Relaxed surfaces of Ba3Al9Au2Pt (P4/nmm)

Miller indices refer to the conventional cell with roughly a = 4.5 Å, c = 33.1 Å. A slab's termination, or an adsorbate's site, needn't be the most stable one. Unless it was free, the lattice is the bulk crystal's, which may come from another functional.

A (001) slab with Al10Au2Ba4 beyond the crystal's formula (Al28Au6Ba10Pt2), relaxed in r2SCAN:
46
Lattice="4.517 0 0 0 4.517 0 0 0 65.9163" pbc="T T F"
Ba 1.129 1.129 7.924
Al 3.388 3.388 9.113
Al 3.388 1.129 10.671
Al 1.129 3.388 10.671
Au 1.129 1.129 12.003
Ba 3.388 3.388 13.445
Al 1.129 1.129 14.676
Al 3.388 1.129 16.253
Al 1.129 3.388 16.253
Al 3.388 3.388 17.833
Ba 1.129 1.129 19.057
Au 3.388 3.388 20.521
Al 3.388 1.129 21.879
Al 1.129 3.388 21.879
Al 1.129 1.129 23.526
Ba 3.388 3.388 24.617
Pt 1.129 1.129 26.124
Al 3.388 1.129 27.332
Al 1.129 3.388 27.332
Al 3.388 3.388 28.942
Ba 1.129 1.129 30.156
Au 3.388 3.388 31.612
Al 3.388 1.129 32.958
Al 1.129 3.388 32.958
Au 1.129 1.129 34.304
Ba 3.388 3.388 35.761
Al 1.129 1.129 36.974
Al 3.388 1.129 38.584
Al 1.129 3.388 38.584
Pt 3.388 3.388 39.792
Ba 1.129 1.129 41.3
Al 3.388 3.388 42.391
Al 3.388 1.129 44.037
Al 1.129 3.388 44.037
Au 1.129 1.129 45.395
Ba 3.388 3.388 46.859
Al 1.129 1.129 48.083
Al 3.388 1.129 49.663
Al 1.129 3.388 49.663
Al 3.388 3.388 51.24
Ba 1.129 1.129 52.471
Au 3.388 3.388 53.913
Al 3.388 1.129 55.245
Al 1.129 3.388 55.245
Al 1.129 1.129 56.804
Ba 3.388 3.388 57.992

A (001) slab with Al2Au2Ba2 beyond the crystal's formula (Al20Au6Ba8Pt2), relaxed in r2SCAN:
36
Lattice="4.517 0 0 0 4.517 0 0 0 54.7977" pbc="T T F"
Ba 1.129 1.129 7.973
Au 3.388 3.388 9.402
Al 3.388 1.129 10.689
Al 1.129 3.388 10.689
Au 1.129 1.129 12.044
Ba 3.388 3.388 13.512
Al 1.129 1.129 14.709
Al 3.388 1.129 16.326
Al 1.129 3.388 16.326
Pt 3.388 3.388 17.537
Ba 1.129 1.129 19.033
Al 3.388 3.388 20.13
Al 3.388 1.129 21.776
Al 1.129 3.388 21.776
Au 1.129 1.129 23.133
Ba 3.388 3.388 24.597
Al 1.129 1.129 25.821
Al 3.388 1.129 27.399
Al 1.129 3.388 27.399
Al 3.388 3.388 28.976
Ba 1.129 1.129 30.201
Au 3.388 3.388 31.664
Al 3.388 1.129 33.022
Al 1.129 3.388 33.022
Al 1.129 1.129 34.668
Ba 3.388 3.388 35.765
Pt 1.129 1.129 37.26
Al 3.388 1.129 38.472
Al 1.129 3.388 38.472
Al 3.388 3.388 40.089
Ba 1.129 1.129 41.286
Au 3.388 3.388 42.754
Al 3.388 1.129 44.109
Al 1.129 3.388 44.109
Au 1.129 1.129 45.396
Ba 3.388 3.388 46.825

A (001) slab with Al4Ba2 beyond the crystal's formula (Al22Au4Ba8Pt2), relaxed in r2SCAN:
36
Lattice="4.517 0 0 0 4.517 0 0 0 54.8015" pbc="T T F"
Ba 3.388 3.388 7.968
Al 1.129 1.129 9.174
Al 3.388 1.129 10.724
Al 1.129 3.388 10.724
Al 3.388 3.388 12.283
Ba 1.129 1.129 13.482
Au 3.388 3.388 14.964
Al 3.388 1.129 16.317
Al 1.129 3.388 16.317
Al 1.129 1.129 17.964
Ba 3.388 3.388 19.057
Pt 1.129 1.129 20.565
Al 3.388 1.129 21.771
Al 1.129 3.388 21.771
Al 3.388 3.388 23.384
Ba 1.129 1.129 24.599
Au 3.388 3.388 26.054
Al 3.388 1.129 27.401
Al 1.129 3.388 27.401
Au 1.129 1.129 28.748
Ba 3.388 3.388 30.203
Al 1.129 1.129 31.418
Al 3.388 1.129 33.03
Al 1.129 3.388 33.03
Pt 3.388 3.388 34.237
Ba 1.129 1.129 35.745
Al 3.388 3.388 36.837
Al 3.388 1.129 38.485
Al 1.129 3.388 38.485
Au 1.129 1.129 39.837
Ba 3.388 3.388 41.32
Al 1.129 1.129 42.518
Al 3.388 1.129 44.077
Al 1.129 3.388 44.077
Al 3.388 3.388 45.628
Ba 1.129 1.129 46.834

A (001) slab with Al5Au2Ba3Pt beyond the crystal's formula (Al32Au8Ba12Pt4), relaxed in r2SCAN:
56
Lattice="4.517 0 0 0 4.517 0 0 0 76.9964" pbc="T T F"
Ba 1.129 1.129 7.9
Au 3.388 3.388 9.368
Al 3.388 1.129 10.676
Al 1.129 3.388 10.676
Al 1.129 1.129 12.318
Ba 3.388 3.388 13.46
Pt 1.129 1.129 14.924
Al 3.388 1.129 16.156
Al 1.129 3.388 16.156
Al 3.388 3.388 17.766
Ba 1.129 1.129 18.961
Au 3.388 3.388 20.435
Al 3.388 1.129 21.779
Al 1.129 3.388 21.779
Au 1.129 1.129 23.125
Ba 3.388 3.388 24.586
Al 1.129 1.129 25.797
Al 3.388 1.129 27.41
Al 1.129 3.388 27.41
Pt 3.388 3.388 28.621
Ba 1.129 1.129 30.129
Al 3.388 3.388 31.222
Al 3.388 1.129 32.87
Al 1.129 3.388 32.87
Au 1.129 1.129 34.23
Ba 3.388 3.388 35.692
Al 1.129 1.129 36.918
Al 3.388 1.129 38.498
Al 1.129 3.388 38.498
Al 3.388 3.388 40.078
Ba 1.129 1.129 41.304
Au 3.388 3.388 42.766
Al 3.388 1.129 44.127
Al 1.129 3.388 44.127
Al 1.129 1.129 45.774
Ba 3.388 3.388 46.868
Pt 1.129 1.129 48.376
Al 3.388 1.129 49.587
Al 1.129 3.388 49.587
Al 3.388 3.388 51.199
Ba 1.129 1.129 52.41
Au 3.388 3.388 53.872
Al 3.388 1.129 55.217
Al 1.129 3.388 55.217
Au 1.129 1.129 56.561
Ba 3.388 3.388 58.036
Al 1.129 1.129 59.231
Al 3.388 1.129 60.84
Al 1.129 3.388 60.84
Pt 3.388 3.388 62.072
Ba 1.129 1.129 63.537
Al 3.388 3.388 64.678
Al 3.388 1.129 66.321
Al 1.129 3.388 66.321
Au 1.129 1.129 67.629
Ba 3.388 3.388 69.096
